Relaxed structures from a DFT study of the aqueous cleavage of the Al-O bond of Al(OH)2(H2O)-OSi(OH)3 (a cluster model of a silicate of Al) by water (helped by NH3); 3 further explicit waters, hydrolysis

They can include metastable forms and fragments. Learned potentials proposed many of the starting structures.

The reactants' complex (1 Al, 18 H, 1 N, 11 O and 1 Si atoms, singlet), relaxed in B3LYP-D4 in a continuum of water:
32
pbc="F F F"
O -0.555 1.474 -1.488
Si -1.76 1.113 -0.424
O -3.077 0.763 -1.353
O -2.079 2.483 0.417
O -1.38 -0.107 0.541
Al -0.247 -0.883 1.618
O -1.006 -1.765 2.931
O 0.637 -2.078 0.638
O 0.818 0.427 2.191
O 0.234 -0.619 -3.019
N 2.374 -0.765 -1.11
O 1.858 1.796 0.029
O -0.531 2.726 2.629
O -0.713 -2.729 -1.627
H -0.273 0.745 -2.1
H -3.858 0.408 -0.904
H -1.535 2.631 1.235
H -1.436 -1.252 3.628
H 1.011 -2.845 1.095
H 2.404 0.207 -0.731
H 1.471 0.21 2.871
H -0.188 -1.423 -2.611
H 0.035 -0.653 -3.966
H 1.86 -0.745 -2.008
H 3.318 -1.137 -1.241
H 1.824 -1.352 -0.435
H 1.056 1.843 -0.533
H 1.539 1.355 0.855
H 0.012 1.897 2.533
H 0.102 3.454 2.539
H -1.658 -2.647 -1.43
H -0.254 -2.534 -0.767

The products' complex (1 Al, 18 H, 1 N, 11 O and 1 Si atoms, singlet), relaxed in B3LYP-D4 in a continuum of water:
32
pbc="F F F"
O -0.911 2.381 3.324
Si -0.921 1.063 2.35
O -1.31 1.672 0.879
O 0.559 0.37 2.324
O -2.043 0.007 2.892
Al -0.262 -1.581 -0.901
O -1.307 -0.155 -0.957
O 1.082 -1.004 0.114
O -0.956 -2.978 -0.075
O 0.386 3.463 -0.312
N 2.028 1.31 -1.204
O 0.211 -1.932 -2.565
O -1.62 -2.598 2.489
O 1.26 0.267 -3.739
H -0.823 2.248 4.279
H -1.349 0.987 0.134
H 0.788 -0.171 1.513
H -2.147 -0.221 -1.43
H 1.798 -1.63 0.29
H -1.603 -3.518 -0.548
H -1.875 -0.967 2.75
H -0.284 2.891 0.136
H -0.102 3.919 -1.015
H 1.461 2.141 -0.925
H 1.83 1.054 -2.197
H 3.025 1.515 -1.089
H 1.761 0.487 -0.616
H 0.678 -2.759 -2.746
H -1.368 -2.762 1.536
H -0.867 -2.918 3.009
H 0.902 -0.586 -3.369
H 1.979 0.004 -4.333
